Relaxed point defects in YZr3N4 (Pm-3m)

Each is one defect in a periodic cell, named by the atoms that it adds and removes. Nearby atoms may have rearranged, and its site needn't be the most stable one. Unless it was free, the lattice is the bulk crystal's, which may come from another functional.

One interstitial Be atom (BeN32Y8Zr24), relaxed in r2SCAN with the lattice free:
65
Lattice="9.3424 0.0043 0.0043 0.0043 9.3424 -0.0043 0.0042 -0.0043 9.3423" pbc="T T T"
Zr 7.042 2.33 0.029
Zr 2.35 6.977 0.024
N 2.428 0.15 0.133
N 4.526 2.248 0.133
Be 3.432 1.243 1.227
N 4.527 0.149 2.232
N 2.449 2.227 2.21
Zr 7.042 0.045 2.314
N 7.097 2.342 2.325
Zr 9.299 2.339 2.322
N 0.023 4.653 2.306
Zr 2.341 4.719 2.318
N 4.695 4.716 2.336
Zr 7.04 4.65 2.327
N 2.338 6.921 2.321
Zr 0.03 6.978 2.323
Zr 4.635 6.977 2.31
N 7.002 7.02 2.316
N 9.307 9.327 2.336
Zr 4.906 2.488 2.472
Zr 2.192 9.113 2.468
Y 4.669 0.007 4.617
N 0.023 2.323 4.637
Zr 7.04 2.344 4.634
Y 0.014 4.662 4.646
N 2.353 4.653 4.637
Zr 2.336 6.978 4.63
N 4.685 7.015 4.641
N 7.008 9.337 4.641
Zr 2.341 2.334 4.703
N 4.695 2.352 4.699
Y 4.695 4.696 4.679
N 7.034 4.695 4.679
Zr 7.01 7.012 4.694
N 9.327 6.989 4.679
N 2.328 9.323 4.695
Y 9.327 9.328 4.679
N 4.668 0.007 6.943
N 2.339 2.337 6.904
Zr 2.35 0.041 6.96
Zr 0.03 2.339 6.962
Zr 4.635 2.326 6.96
N 7.002 2.333 7.004
Zr 2.336 4.646 6.962
N 4.685 4.657 6.998
Zr 7.01 4.711 6.996
N 9.327 4.695 6.973
N 2.347 7.016 7
Zr 4.736 6.994 6.978
N 7.039 6.984 6.967
Zr 9.312 7.012 6.996
N 0.023 9.333 6.994
Zr 7.029 9.287 6.978
Zr 2.192 2.484 9.096
Y 4.79 9.233 9.216
Y 0.046 0.002 9.332
N 7.063 0.007 9.338
N 9.307 2.352 9.311
Y 4.674 4.63 9.332
N 2.328 4.711 9.306
N 7.008 4.657 9.321
Y 9.327 4.696 9.311
N 0.023 7.01 9.316
N 4.673 6.955 9.333
Zr 7.028 6.994 9.27
